Relaxed structures from a DFT study of Ag on Pt's site in free-standing monolayer 1T-PtSe2

They can include metastable forms and reference structures, such as a clean host or a free molecule. Learned potentials proposed many of the starting structures, and made any amorphous part.

A slab (AgPt24Se50, charge +2, net moment 1 μB), relaxed in r2SCAN+rVV10:
75
Lattice="18.4222 0 0 -9.2111 15.9541 0 0 0 19" pbc="T T F"
Se 1.888 1.091 8.155
Se 5.528 1.063 8.164
Se 9.209 1.062 8.17
Se 12.89 1.07 8.18
Se 16.525 1.097 8.166
Se -0.008 4.268 8.17
Se 3.679 4.257 8.168
Se 7.362 4.256 8.159
Se 11.046 4.257 8.166
Se 14.729 4.256 8.179
Se -1.846 7.448 8.175
Se 9.205 7.448 8.159
Se 12.894 7.446 8.169
Se 1.834 7.452 8.174
Se 5.515 7.452 8.167
Se -3.678 10.632 8.167
Se -0.001 10.638 8.176
Se 3.676 10.642 8.175
Se 7.366 10.641 8.169
Se 11.053 10.634 8.164
Se -5.512 13.817 8.157
Se -1.836 13.822 8.168
Se 1.84 13.829 8.177
Se 5.513 13.829 8.172
Se 9.211 13.773 8.156
Ag 0 0 9.5
Pt 11.049 0.004 9.506
Pt 14.72 0.006 9.51
Pt 1.848 3.202 9.498
Pt 5.531 3.192 9.49
Pt 9.206 3.193 9.494
Pt 12.883 3.2 9.507
Pt 16.567 3.207 9.509
Pt -0.002 6.388 9.506
Pt 3.684 6.383 9.499
Pt 7.367 6.382 9.49
Pt 11.049 6.384 9.494
Pt 14.733 6.386 9.505
Pt -5.522 9.57 9.493
Pt -1.837 9.571 9.504
Pt 1.844 9.574 9.508
Pt 5.527 9.573 9.5
Pt 9.213 9.567 9.491
Pt -7.356 12.748 9.492
Pt -3.671 12.756 9.493
Pt 0.005 12.762 9.505
Pt 3.681 12.764 9.509
Pt 7.364 12.753 9.501
Pt -5.509 15.95 9.491
Pt -1.838 15.952 9.494
Se 3.698 2.128 10.828
Se 7.371 2.127 10.823
Se 11.047 2.133 10.832
Se 14.722 2.139 10.844
Se 0.001 2.182 10.844
Se -1.842 5.323 10.835
Se 1.845 5.315 10.829
Se 5.536 5.314 10.823
Se 9.212 5.318 10.822
Se 12.89 5.324 10.831
Se -3.683 8.509 10.829
Se 0.006 8.507 10.839
Se 3.696 8.504 10.832
Se 7.378 8.503 10.824
Se 11.057 8.507 10.822
Se -5.517 11.697 10.82
Se -1.835 11.698 10.833
Se 1.85 11.699 10.84
Se 5.533 11.699 10.831
Se 9.219 11.686 10.83
Se -7.314 14.859 10.835
Se -3.679 14.885 10.82
Se 0.002 14.893 10.83
Se 3.684 14.892 10.837
Se 7.323 14.865 10.845

A slab (AgPt24Se50, charge +1), relaxed in r2SCAN+rVV10:
75
Lattice="18.4222 0 0 -9.2111 15.9541 0 0 0 19" pbc="T T F"
Se 1.891 1.092 8.159
Se 5.528 1.063 8.173
Se 9.211 1.058 8.172
Se 12.895 1.064 8.173
Se 16.531 1.092 8.159
Se 0 4.267 8.169
Se 3.685 4.255 8.173
Se 7.368 4.254 8.164
Se 11.054 4.254 8.164
Se 14.738 4.255 8.173
Se 5.522 7.447 8.172
Se 9.211 7.446 8.164
Se 12.9 7.448 8.172
Se -1.84 7.45 8.178
Se 1.841 7.45 8.179
Se -3.679 10.635 8.178
Se 0 10.636 8.185
Se 3.679 10.635 8.178
Se 7.369 10.636 8.172
Se 11.054 10.636 8.173
Se -5.515 13.82 8.168
Se -1.839 13.822 8.179
Se 1.839 13.823 8.179
Se 5.515 13.821 8.168
Se 9.211 13.771 8.159
Ag 0 0 9.5
Pt 3.699 0 9.5
Pt 7.371 0 9.499
Pt 11.051 0 9.499
Pt 14.723 0 9.499
Pt -1.849 3.204 9.5
Pt 1.85 3.203 9.5
Pt 5.532 3.194 9.495
Pt 9.211 3.191 9.49
Pt 12.89 3.194 9.495
Pt -3.685 6.383 9.499
Pt 0 6.388 9.503
Pt 3.686 6.383 9.5
Pt 7.37 6.381 9.49
Pt 11.053 6.381 9.49
Pt -5.526 9.571 9.498
Pt -1.842 9.573 9.508
Pt 1.842 9.573 9.508
Pt 5.526 9.571 9.499
Pt 9.211 9.566 9.494
Pt -7.361 12.751 9.5
Pt -3.679 12.76 9.503
Pt 0 12.763 9.508
Pt 3.679 12.76 9.503
Pt 7.362 12.751 9.499
Se 3.696 2.134 10.831
Se 7.372 2.131 10.82
Se 11.05 2.131 10.819
Se 14.726 2.134 10.831
Se 0 2.184 10.841
Se -1.842 5.319 10.826
Se 1.842 5.319 10.826
Se 5.533 5.318 10.819
Se 9.211 5.318 10.813
Se 12.89 5.319 10.819
Se -3.689 8.506 10.825
Se 0 8.508 10.834
Se 3.689 8.507 10.826
Se 7.371 8.504 10.819
Se 11.051 8.504 10.819
Se -5.526 11.698 10.825
Se -1.843 11.7 10.834
Se 1.843 11.7 10.834
Se 5.526 11.699 10.825
Se 9.211 11.686 10.831
Se -7.32 14.863 10.841
Se -3.683 14.89 10.826
Se 0 14.896 10.826
Se 3.683 14.89 10.826
Se 7.319 14.863 10.841

A slab (AgPt24Se50, charge +1, net moment 2 μB), relaxed in r2SCAN+rVV10:
75
Lattice="18.4222 0 0 -9.2111 15.9541 0 0 0 19" pbc="T T F"
Se 16.328 1.209 7.967
Se 12.871 1.065 8.138
Se 0.015 4.265 8.145
Se 14.723 4.275 8.137
Se 5.526 13.808 8.147
Se 1.889 1.066 8.184
Se 5.505 1.058 8.198
Se 9.205 1.057 8.175
Se 3.688 4.252 8.18
Se 7.363 4.25 8.176
Se 11.044 4.26 8.157
Se 5.525 7.447 8.178
Se -1.841 7.456 8.175
Se 1.844 7.452 8.177
Se 9.212 7.453 8.176
Se 12.898 7.454 8.175
Se -3.685 10.647 8.198
Se -0.004 10.639 8.19
Se 3.68 10.633 8.179
Se 7.373 10.634 8.183
Se 11.047 10.657 8.2
Se -5.525 13.826 8.218
Se -1.852 13.822 8.198
Se 1.834 13.821 8.176
Se 9.233 13.783 8.185
Pt 14.736 0.01 9.441
Pt 16.57 3.188 9.44
Ag 0 -0.001 9.496
Pt 7.367 0.003 9.512
Pt 1.849 3.202 9.499
Pt 5.527 3.193 9.512
Pt 9.212 3.19 9.492
Pt 12.893 3.192 9.466
Pt -3.681 6.382 9.494
Pt 0.002 6.383 9.492
Pt 3.685 6.383 9.502
Pt 7.37 6.381 9.498
Pt 11.055 6.381 9.493
Pt -1.843 9.573 9.515
Pt 1.842 9.573 9.509
Pt 5.526 9.571 9.504
Pt 9.21 9.571 9.513
Pt 12.893 9.573 9.513
Pt -3.682 12.762 9.541
Pt -0.001 12.764 9.516
Pt 3.684 12.761 9.494
Pt 7.362 12.751 9.502
Pt 1.844 15.951 9.495
Pt -7.36 12.766 9.563
Pt -5.526 15.945 9.562
Se 7.376 2.133 10.831
Se 11.063 2.132 10.809
Se 14.738 2.128 10.786
Se -0.021 2.166 10.811
Se -1.835 5.296 10.806
Se 1.838 5.318 10.821
Se 5.53 5.321 10.828
Se 9.215 5.316 10.818
Se 12.897 5.307 10.809
Se -3.687 8.5 10.832
Se 0 8.501 10.831
Se 3.686 8.508 10.828
Se 7.368 8.503 10.829
Se 11.052 8.499 10.832
Se 1.849 11.704 10.832
Se 5.524 11.703 10.824
Se 0.006 14.898 10.833
Se 3.707 14.896 10.807
Se 7.325 14.89 10.813
Se 3.683 2.146 10.855
Se -5.513 11.68 10.868
Se -1.833 11.695 10.851
Se 9.195 11.691 10.857
Se -3.661 14.89 10.868
Se -7.121 14.748 11.033

A slab (AgPt24Se50, charge +1), relaxed in r2SCAN+rVV10:
75
Lattice="18.4222 0 0 -9.2111 15.9541 0 0 0 19" pbc="T T F"
Se 16.152 1.311 7.848
Se 12.865 1.071 8.112
Se 0.024 4.263 8.129
Se 11.044 4.26 8.148
Se 14.715 4.279 8.112
Se 5.533 13.802 8.129
Se 1.897 1.054 8.204
Se 5.496 1.059 8.198
Se 9.213 1.058 8.164
Se 7.363 4.247 8.173
Se 3.691 4.25 8.179
Se 5.528 7.444 8.174
Se 12.901 7.447 8.164
Se -1.843 7.457 8.166
Se 1.845 7.451 8.169
Se 9.215 7.454 8.173
Se -0.007 10.64 8.181
Se 3.681 10.631 8.169
Se 7.377 10.632 8.179
Se -3.692 10.654 8.194
Se 11.042 10.665 8.198
Se -5.539 13.833 8.233
Se -1.861 13.825 8.194
Se 1.833 13.822 8.166
Se 9.247 13.785 8.205
Pt 14.747 0.012 9.406
Pt 12.899 3.189 9.446
Pt 16.573 3.178 9.405
Pt 7.365 0.006 9.505
Ag 18.419 0.001 9.489
Pt 1.85 3.204 9.496
Pt 5.525 3.192 9.513
Pt 9.216 3.187 9.485
Pt -3.677 6.382 9.488
Pt 0.002 6.381 9.48
Pt 3.686 6.383 9.497
Pt 7.371 6.38 9.494
Pt 11.059 6.379 9.485
Pt -1.847 9.575 9.507
Pt 1.841 9.574 9.499
Pt 5.526 9.571 9.496
Pt 9.21 9.573 9.513
Pt 12.889 9.572 9.505
Pt 7.363 12.75 9.497
Pt -3.687 12.765 9.547
Pt -0.004 12.766 9.507
Pt 3.687 12.762 9.48
Pt 1.846 15.948 9.488
Pt -7.361 12.776 9.591
Pt -5.535 15.941 9.59
Se 7.379 2.132 10.826
Se 11.073 2.129 10.799
Se 14.75 2.121 10.762
Se -0.034 2.164 10.787
Se -1.83 5.29 10.795
Se 1.835 5.321 10.814
Se 5.531 5.323 10.823
Se 9.219 5.313 10.811
Se 12.904 5.301 10.799
Se -3.689 8.507 10.828
Se -0.003 8.5 10.819
Se 3.684 8.509 10.819
Se 7.367 8.502 10.824
Se 11.055 8.497 10.827
Se -1.831 11.694 10.845
Se 1.849 11.707 10.819
Se 5.521 11.704 10.814
Se -0.001 14.896 10.828
Se 3.715 14.894 10.796
Se 7.32 14.9 10.789
Se 3.68 2.152 10.865
Se -5.502 11.675 10.883
Se 9.188 11.69 10.866
Se -3.651 14.882 10.882
Se -6.929 14.637 11.152

A slab (AgPt24Se50, net moment 1 μB), relaxed in r2SCAN+rVV10:
75
Lattice="18.4222 0 0 -9.2111 15.9541 0 0 0 19" pbc="T T F"
Se 16.413 1.16 8.047
Se 1.902 1.062 8.184
Se 5.529 1.066 8.182
Se 9.208 1.067 8.171
Se 12.874 1.067 8.158
Se 3.688 4.25 8.18
Se 0.004 4.261 8.161
Se 7.364 4.256 8.177
Se 11.041 4.262 8.165
Se 14.724 4.272 8.157
Se -1.844 7.449 8.174
Se 1.845 7.446 8.172
Se 5.526 7.446 8.178
Se 9.207 7.449 8.177
Se 12.891 7.446 8.171
Se -3.681 10.636 8.188
Se 0.002 10.635 8.178
Se 3.685 10.634 8.172
Se 7.375 10.636 8.18
Se 11.052 10.633 8.183
Se -5.514 13.819 8.205
Se -1.84 13.824 8.188
Se 1.838 13.827 8.174
Se 5.524 13.82 8.161
Se 9.242 13.776 8.185
Ag 0.001 -0.001 9.499
Pt 7.375 -0.002 9.507
Pt 11.048 0.002 9.496
Pt 14.718 0.009 9.471
Pt 1.847 3.198 9.499
Pt 5.528 3.191 9.508
Pt 9.208 3.193 9.497
Pt 12.885 3.197 9.481
Pt 16.562 3.204 9.471
Pt -3.688 6.386 9.496
Pt 0 6.383 9.493
Pt 3.684 6.38 9.5
Pt 7.367 6.383 9.502
Pt 11.05 6.384 9.497
Pt -5.522 9.568 9.507
Pt -1.838 9.571 9.506
Pt 1.845 9.571 9.5
Pt 5.528 9.574 9.501
Pt 9.212 9.571 9.508
Pt -7.351 12.75 9.531
Pt -3.674 12.757 9.522
Pt 0.004 12.761 9.506
Pt 3.683 12.763 9.494
Pt 7.365 12.756 9.5
Pt -5.506 15.946 9.53
Se 3.687 2.134 10.839
Se 7.373 2.127 10.828
Se 11.052 2.13 10.815
Se 14.726 2.134 10.797
Se -0.03 2.176 10.814
Se -1.84 5.32 10.819
Se 1.837 5.318 10.82
Se 5.526 5.32 10.829
Se 9.209 5.319 10.825
Se 12.892 5.318 10.815
Se -3.68 8.508 10.832
Se 0.005 8.505 10.825
Se 3.686 8.508 10.824
Se 7.367 8.508 10.829
Se 11.055 8.505 10.829
Se -5.513 11.683 10.845
Se -1.83 11.693 10.838
Se 1.848 11.698 10.825
Se 5.524 11.705 10.821
Se 9.207 11.694 10.84
Se -3.663 14.887 10.845
Se 0.003 14.887 10.832
Se 3.684 14.888 10.82
Se 7.312 14.893 10.815
Se -7.204 14.796 10.953

A slab (AgPt24Se50, net moment 3 μB), relaxed in r2SCAN+rVV10:
75
Lattice="18.4222 0 0 -9.2111 15.9541 0 0 0 19" pbc="T T F"
Se 16.439 1.153 8.047
Se 1.954 1.16 8.108
Se 9.191 13.69 8.125
Se 5.509 1.062 8.189
Se 9.209 1.061 8.177
Se 12.898 1.06 8.161
Se 7.375 4.248 8.178
Se 11.058 4.25 8.177
Se 0.016 4.274 8.157
Se 3.705 4.271 8.166
Se 14.735 4.263 8.157
Se 5.536 7.441 8.17
Se 9.219 7.44 8.18
Se 12.894 7.447 8.176
Se -1.845 7.454 8.175
Se 1.847 7.456 8.179
Se -3.694 10.646 8.186
Se -0.005 10.642 8.177
Se 3.683 10.632 8.181
Se 7.369 10.613 8.174
Se 11.046 10.644 8.192
Se -5.553 13.836 8.201
Se -1.856 13.83 8.184
Se 1.839 13.826 8.176
Se 5.53 13.805 8.166
Pt 3.659 0.009 9.53
Pt 7.362 0.003 9.507
Pt -1.828 3.189 9.463
Pt 1.86 3.227 9.492
Pt 5.528 3.195 9.503
Pt 9.217 3.187 9.503
Pt 12.909 3.184 9.49
Pt -3.68 6.381 9.498
Pt 0.002 6.391 9.496
Pt 3.69 6.392 9.501
Pt 7.374 6.377 9.5
Pt 11.059 6.376 9.503
Pt -1.847 9.579 9.503
Pt 1.838 9.578 9.505
Pt 5.522 9.562 9.504
Pt 9.21 9.563 9.508
Pt 12.892 9.573 9.509
Pt 7.351 12.727 9.509
Pt -3.698 12.77 9.515
Pt -0.006 12.768 9.502
Pt 3.683 12.76 9.501
Pt 11.039 12.763 9.538
Pt 5.551 15.946 9.471
Ag -9.209 15.95 9.492
Pt 1.849 15.952 9.498
Se 3.68 2.149 10.836
Se 7.371 2.128 10.829
Se 11.067 2.124 10.821
Se 14.765 2.117 10.801
Se -1.833 5.307 10.812
Se 1.842 5.339 10.829
Se 5.529 5.322 10.824
Se 9.217 5.313 10.829
Se 12.906 5.308 10.821
Se -3.682 8.507 10.831
Se -0.007 8.514 10.826
Se 3.676 8.514 10.835
Se 7.365 8.5 10.826
Se 11.056 8.5 10.831
Se -5.525 11.693 10.848
Se -1.846 11.705 10.829
Se 1.836 11.707 10.827
Se 5.508 11.685 10.836
Se 9.196 11.681 10.845
Se -3.688 14.895 10.842
Se 0.002 14.893 10.828
Se 3.704 14.893 10.814
Se 0.021 2.253 10.867
Se 7.263 14.797 10.888
Se -7.229 14.801 10.953

A slab (AgPt24Se50, charge +1), relaxed in HSE06:
75
Lattice="18.4601 0 0 -9.23 15.9869 0 0 0 19" pbc="T T F"
Se 1.893 1.093 8.182
Se 5.539 1.065 8.193
Se 9.23 1.059 8.193
Se 12.921 1.065 8.194
Se 16.567 1.093 8.182
Se 0 4.278 8.191
Se 3.692 4.264 8.193
Se 7.383 4.262 8.182
Se 11.077 4.263 8.182
Se 14.769 4.264 8.193
Se -1.843 7.467 8.203
Se 1.843 7.467 8.203
Se 5.532 7.464 8.193
Se 9.23 7.462 8.182
Se 12.928 7.464 8.193
Se -3.685 10.658 8.203
Se 0 10.658 8.211
Se 3.685 10.658 8.203
Se 7.383 10.658 8.194
Se 11.077 10.658 8.194
Se -5.525 13.848 8.191
Se -1.842 13.85 8.203
Se 1.843 13.85 8.203
Se 5.525 13.848 8.191
Se 9.23 13.802 8.183
Ag 0 0 9.501
Pt 3.709 0 9.499
Pt 7.386 0 9.499
Pt 11.074 0 9.499
Pt 14.751 0 9.5
Pt -1.854 3.212 9.499
Pt 1.854 3.212 9.499
Pt 5.544 3.201 9.492
Pt 9.23 3.198 9.487
Pt 12.916 3.201 9.492
Pt -3.693 6.397 9.499
Pt 0 6.402 9.506
Pt 3.693 6.397 9.499
Pt 7.385 6.394 9.487
Pt 11.075 6.394 9.486
Pt -5.537 9.59 9.499
Pt -1.845 9.593 9.511
Pt 1.845 9.593 9.511
Pt 5.537 9.59 9.499
Pt 9.23 9.585 9.492
Pt -7.375 12.775 9.5
Pt -3.686 12.786 9.506
Pt 0 12.789 9.512
Pt 3.686 12.786 9.507
Pt 7.376 12.775 9.5
Se 3.705 2.139 10.808
Se 7.388 2.137 10.795
Se 11.072 2.137 10.795
Se 14.755 2.139 10.808
Se 0 2.187 10.817
Se -1.847 5.33 10.805
Se 1.847 5.329 10.804
Se 5.545 5.329 10.795
Se 9.23 5.329 10.787
Se 12.915 5.329 10.795
Se -3.698 8.523 10.805
Se 0 8.525 10.815
Se 3.698 8.523 10.805
Se 7.387 8.52 10.795
Se 11.073 8.52 10.795
Se -5.538 11.722 10.805
Se -1.847 11.724 10.816
Se 1.847 11.724 10.816
Se 5.538 11.722 10.805
Se 9.23 11.709 10.808
Se -7.337 14.894 10.817
Se -3.691 14.922 10.805
Se 0 14.928 10.805
Se 3.691 14.922 10.805
Se 7.336 14.894 10.818

A slab (AgPt24Se50, charge +1, net moment 2 μB), relaxed in HSE06:
75
Lattice="18.4601 0 0 -9.23 15.9869 0 0 0 19" pbc="T T F"
Se 16.313 1.24 7.944
Se 12.887 1.073 8.138
Se 14.744 4.29 8.138
Se 1.898 1.055 8.225
Se 5.512 1.056 8.229
Se 9.217 1.058 8.192
Se 0.018 4.272 8.158
Se 3.696 4.257 8.204
Se 7.371 4.259 8.195
Se 11.057 4.274 8.165
Se -1.845 7.472 8.19
Se 1.849 7.466 8.194
Se 5.535 7.462 8.197
Se 9.227 7.473 8.195
Se 12.922 7.475 8.192
Se -3.69 10.669 8.224
Se -0.002 10.659 8.209
Se 3.689 10.653 8.194
Se 7.391 10.657 8.204
Se 11.072 10.685 8.229
Se -1.854 13.848 8.224
Se 1.837 13.849 8.19
Se 5.54 13.835 8.158
Se 9.265 13.816 8.225
Se -5.527 13.849 8.256
Pt 14.754 0.018 9.417
Pt 12.91 3.205 9.448
Pt 16.591 3.201 9.417
Ag 0 0 9.499
Pt 7.385 0.001 9.515
Pt 11.075 -0.001 9.484
Pt 1.852 3.207 9.499
Pt 5.537 3.199 9.515
Pt 9.226 3.199 9.485
Pt -3.691 6.396 9.484
Pt 0.002 6.394 9.484
Pt 3.692 6.396 9.499
Pt 7.382 6.396 9.495
Pt 11.073 6.397 9.485
Pt -5.538 9.59 9.515
Pt -1.843 9.59 9.513
Pt 1.848 9.591 9.504
Pt 5.538 9.591 9.5
Pt 9.228 9.592 9.515
Pt 0.004 12.788 9.513
Pt 3.693 12.788 9.484
Pt 7.378 12.779 9.5
Pt -7.361 12.786 9.583
Pt -3.68 12.782 9.551
Pt -5.524 15.969 9.582
Se 14.757 2.138 10.743
Se 7.393 2.138 10.809
Se 11.084 2.139 10.775
Se -0.035 2.171 10.775
Se 3.691 2.152 10.841
Se -1.842 5.302 10.77
Se 1.839 5.329 10.795
Se 5.541 5.334 10.805
Se 9.233 5.327 10.79
Se 12.92 5.318 10.775
Se -3.692 8.512 10.807
Se 0.003 8.513 10.804
Se 3.695 8.525 10.802
Se 7.381 8.521 10.805
Se 11.075 8.515 10.809
Se -1.827 11.713 10.833
Se 1.859 11.727 10.804
Se 5.534 11.729 10.795
Se 9.212 11.714 10.842
Se 0.013 14.928 10.807
Se 3.718 14.931 10.77
Se 7.332 14.931 10.775
Se -5.514 11.696 10.861
Se -3.656 14.914 10.861
Se -7.081 14.746 11.056

A slab (AgPt24Se50, net moment 1 μB), relaxed in HSE06:
75
Lattice="18.4601 0 0 -9.23 15.9869 0 0 0 19" pbc="T T F"
Se 16.435 1.17 8.057
Se 1.907 1.063 8.213
Se 5.541 1.069 8.204
Se 9.226 1.069 8.192
Se 12.896 1.071 8.174
Se 0.005 4.271 8.18
Se 3.697 4.259 8.201
Se 7.379 4.265 8.198
Se 11.062 4.272 8.184
Se 14.751 4.283 8.175
Se -1.848 7.465 8.194
Se 1.849 7.461 8.193
Se 5.537 7.461 8.199
Se 9.226 7.464 8.199
Se 12.917 7.462 8.192
Se -3.688 10.659 8.21
Se 0.002 10.657 8.199
Se 3.693 10.655 8.193
Se 7.39 10.655 8.201
Se 11.075 10.654 8.204
Se -5.524 13.847 8.231
Se 5.534 13.847 8.18
Se 9.263 13.805 8.213
Se -1.845 13.852 8.21
Se 1.841 13.855 8.194
Ag -0.001 0.001 9.498
Pt 11.07 0.001 9.494
Pt 14.742 0.01 9.464
Pt 1.851 3.206 9.5
Pt 5.54 3.199 9.508
Pt 9.226 3.2 9.496
Pt 12.91 3.204 9.476
Pt 16.593 3.215 9.464
Pt -3.696 6.399 9.494
Pt 0 6.397 9.492
Pt 3.692 6.394 9.5
Pt 7.382 6.396 9.502
Pt 11.072 6.397 9.496
Pt -5.534 9.588 9.507
Pt -1.842 9.59 9.505
Pt 1.848 9.591 9.499
Pt 5.538 9.593 9.5
Pt 9.23 9.59 9.508
Pt -7.362 12.772 9.536
Pt -3.679 12.782 9.525
Pt 0.004 12.787 9.505
Pt 3.69 12.788 9.492
Pt 7.379 12.78 9.499
Pt -5.512 15.977 9.536
Pt -1.84 15.985 9.507
Se 3.696 2.14 10.819
Se 7.389 2.132 10.806
Se 11.075 2.135 10.791
Se 14.755 2.139 10.768
Se -0.032 2.182 10.785
Se -1.844 5.333 10.796
Se 1.84 5.331 10.798
Se 5.537 5.332 10.807
Se 9.228 5.33 10.802
Se 12.919 5.328 10.791
Se -3.687 8.525 10.809
Se 0.005 8.522 10.802
Se 3.693 8.526 10.801
Se 7.381 8.526 10.807
Se 11.078 8.522 10.806
Se -5.521 11.704 10.826
Se -1.831 11.715 10.817
Se 1.852 11.721 10.802
Se 5.534 11.728 10.798
Se 9.225 11.716 10.819
Se -3.667 14.916 10.826
Se 0.004 14.918 10.809
Se 3.69 14.918 10.796
Se 7.324 14.924 10.785
Se -7.204 14.817 10.943

A slab (AgPt24Se50, net moment 3 μB), relaxed in HSE06:
75
Lattice="18.4601 0 0 -9.23 15.9869 0 0 0 19" pbc="T T F"
Se 16.449 1.174 8.048
Se 1.963 1.169 8.126
Se 5.517 1.064 8.215
Se 9.227 1.061 8.201
Se 12.925 1.063 8.179
Se 0.017 4.289 8.174
Se 3.718 4.284 8.186
Se 7.391 4.255 8.202
Se 11.079 4.257 8.197
Se 14.759 4.277 8.171
Se -1.849 7.474 8.196
Se 1.852 7.473 8.2
Se 5.549 7.456 8.194
Se 9.237 7.453 8.204
Se 12.919 7.464 8.199
Se 7.384 10.629 8.201
Se -3.703 10.669 8.212
Se -0.006 10.665 8.202
Se 3.691 10.653 8.205
Se 11.067 10.664 8.221
Se 9.21 13.712 8.16
Se 5.544 13.83 8.191
Se -5.565 13.861 8.231
Se -1.862 13.858 8.21
Se 1.843 13.853 8.198
Ag 0 -0.001 9.495
Pt 3.668 0.007 9.535
Pt 7.376 0.003 9.51
Pt -1.838 3.205 9.453
Pt 1.866 3.24 9.487
Pt 5.54 3.201 9.505
Pt 9.236 3.191 9.505
Pt 12.934 3.191 9.486
Pt -3.688 6.396 9.496
Pt 0.002 6.408 9.494
Pt 3.698 6.407 9.502
Pt 7.389 6.388 9.502
Pt 11.082 6.387 9.504
Pt -1.851 9.6 9.506
Pt 1.842 9.599 9.507
Pt 5.533 9.58 9.507
Pt 9.228 9.578 9.514
Pt 12.918 9.591 9.514
Pt 7.364 12.746 9.517
Pt -3.704 12.795 9.522
Pt -0.006 12.795 9.505
Pt 3.691 12.785 9.502
Pt 1.855 15.984 9.498
Pt 5.562 15.98 9.468
Pt 11.067 12.781 9.551
Se 7.387 2.133 10.81
Se 11.093 2.128 10.799
Se 14.796 2.125 10.774
Se 3.685 2.156 10.814
Se 0.02 2.268 10.839
Se -1.836 5.32 10.787
Se 5.54 5.333 10.804
Se 9.237 5.321 10.808
Se 12.934 5.317 10.797
Se 1.846 5.355 10.806
Se -3.689 8.523 10.811
Se -0.006 8.533 10.806
Se 3.682 8.531 10.816
Se 7.379 8.513 10.809
Se 11.08 8.513 10.814
Se -5.53 11.712 10.837
Se -1.849 11.729 10.812
Se 1.84 11.732 10.807
Se 5.514 11.703 10.821
Se 9.214 11.699 10.832
Se -3.696 14.925 10.827
Se 0.004 14.925 10.807
Se 3.715 14.923 10.792
Se 7.271 14.819 10.874
Se -7.223 14.816 10.952

A slab (AgPt24Se50, charge -1), relaxed in r2SCAN+rVV10:
75
Lattice="18.4222 0 0 -9.2111 15.9541 0 0 0 19" pbc="T T F"
Se 16.264 1.245 7.926
Se 12.865 1.067 8.144
Se 14.719 4.279 8.143
Se 1.904 1.035 8.211
Se 5.53 1.07 8.184
Se 9.212 1.078 8.161
Se 3.69 4.244 8.185
Se 0.005 4.252 8.154
Se 7.36 4.259 8.187
Se 11.03 4.268 8.16
Se -1.85 7.448 8.169
Se 1.849 7.441 8.163
Se 5.528 7.444 8.181
Se 12.883 7.438 8.161
Se 9.202 7.451 8.187
Se -3.683 10.638 8.196
Se 0.004 10.634 8.168
Se 3.691 10.632 8.163
Se 7.381 10.637 8.186
Se 11.049 10.63 8.185
Se -5.513 13.818 8.233
Se -1.843 13.825 8.196
Se 1.836 13.832 8.169
Se 5.531 13.823 8.154
Se 9.266 13.788 8.212
Pt 14.71 0.016 9.447
Pt 16.552 3.206 9.446
Ag -0.002 0.001 9.496
Pt 11.043 0.003 9.491
Pt 1.842 3.189 9.499
Pt 5.525 3.188 9.518
Pt 9.205 3.195 9.499
Pt 12.882 3.198 9.464
Pt -0.001 6.378 9.482
Pt 3.682 6.377 9.5
Pt 7.364 6.384 9.512
Pt 11.047 6.385 9.5
Pt 14.73 6.389 9.491
Pt -5.519 9.565 9.51
Pt -1.835 9.569 9.502
Pt 1.847 9.57 9.489
Pt 5.529 9.577 9.5
Pt 9.212 9.575 9.519
Pt -3.671 12.755 9.538
Pt 0.006 12.759 9.502
Pt 3.687 12.765 9.482
Pt 7.37 12.764 9.5
Pt -1.832 15.951 9.51
Pt -7.341 12.748 9.555
Pt -5.499 15.937 9.554
Se 3.68 2.131 10.846
Se 7.375 2.122 10.832
Se 11.054 2.129 10.806
Se 14.724 2.135 10.768
Se -0.054 2.164 10.787
Se -1.837 5.324 10.816
Se 1.831 5.316 10.814
Se 5.52 5.321 10.837
Se 9.208 5.32 10.833
Se 12.895 5.317 10.805
Se -3.672 8.516 10.84
Se 0.009 8.502 10.814
Se 3.683 8.509 10.819
Se 7.362 8.513 10.838
Se 11.061 8.506 10.832
Se -1.819 11.686 10.841
Se 1.852 11.695 10.814
Se 5.522 11.71 10.814
Se 9.206 11.702 10.846
Se 0 14.876 10.84
Se 3.681 14.883 10.817
Se 7.308 14.918 10.788
Se -5.509 11.675 10.858
Se -3.654 14.887 10.858
Se -7.054 14.709 11.074

A slab (AgPt24Se50, charge -1, net moment 2 μB), relaxed in r2SCAN+rVV10:
75
Lattice="18.4222 0 0 -9.2111 15.9541 0 0 0 19" pbc="T T F"
Se 1.957 1.13 8.122
Se 16.466 1.13 8.121
Se 9.212 13.695 8.121
Se 5.538 1.071 8.171
Se 9.211 1.072 8.167
Se 12.885 1.071 8.168
Se 0.001 4.259 8.181
Se 3.697 4.26 8.17
Se 7.373 4.256 8.176
Se 11.049 4.257 8.175
Se 14.726 4.261 8.169
Se -1.846 7.446 8.175
Se 1.847 7.446 8.175
Se 5.535 7.44 8.167
Se 9.211 7.44 8.175
Se 12.888 7.441 8.167
Se -3.686 10.633 8.175
Se 0 10.636 8.168
Se 3.686 10.632 8.174
Se 7.37 10.622 8.168
Se 11.053 10.623 8.169
Se -5.522 13.825 8.181
Se -1.84 13.83 8.175
Se 1.84 13.83 8.174
Se 5.523 13.825 8.179
Ag 0 0 9.502
Pt 3.703 0 9.501
Pt 7.375 0 9.499
Pt 11.048 0 9.498
Pt 14.719 0 9.498
Pt -1.852 3.208 9.5
Pt 1.852 3.208 9.501
Pt 5.53 3.193 9.5
Pt 9.211 3.192 9.501
Pt 12.893 3.193 9.498
Pt -3.687 6.387 9.499
Pt 0 6.386 9.5
Pt 3.688 6.387 9.499
Pt 7.37 6.381 9.501
Pt 11.052 6.381 9.5
Pt -5.524 9.567 9.499
Pt -1.841 9.573 9.497
Pt 1.841 9.573 9.497
Pt 5.524 9.567 9.498
Pt 9.211 9.568 9.498
Pt -7.359 12.747 9.499
Pt 7.359 12.746 9.498
Pt -3.681 12.761 9.5
Pt 0 12.762 9.497
Pt 3.681 12.761 9.498
Se 3.689 2.13 10.82
Se 7.372 2.124 10.824
Se 11.052 2.124 10.823
Se 14.734 2.129 10.817
Se -1.842 5.332 10.829
Se 1.842 5.332 10.83
Se 5.525 5.322 10.824
Se 9.211 5.318 10.829
Se 12.898 5.321 10.823
Se -3.677 8.513 10.831
Se 0 8.514 10.823
Se 3.677 8.514 10.831
Se 7.365 8.509 10.822
Se 11.057 8.509 10.823
Se -5.514 11.693 10.829
Se -1.838 11.697 10.823
Se 1.839 11.698 10.822
Se 5.515 11.694 10.827
Se 9.211 11.695 10.817
Se -3.673 14.883 10.83
Se 0.001 14.882 10.831
Se 3.673 14.883 10.827
Se 0 2.261 10.879
Se -7.254 14.823 10.879
Se 7.253 14.823 10.878
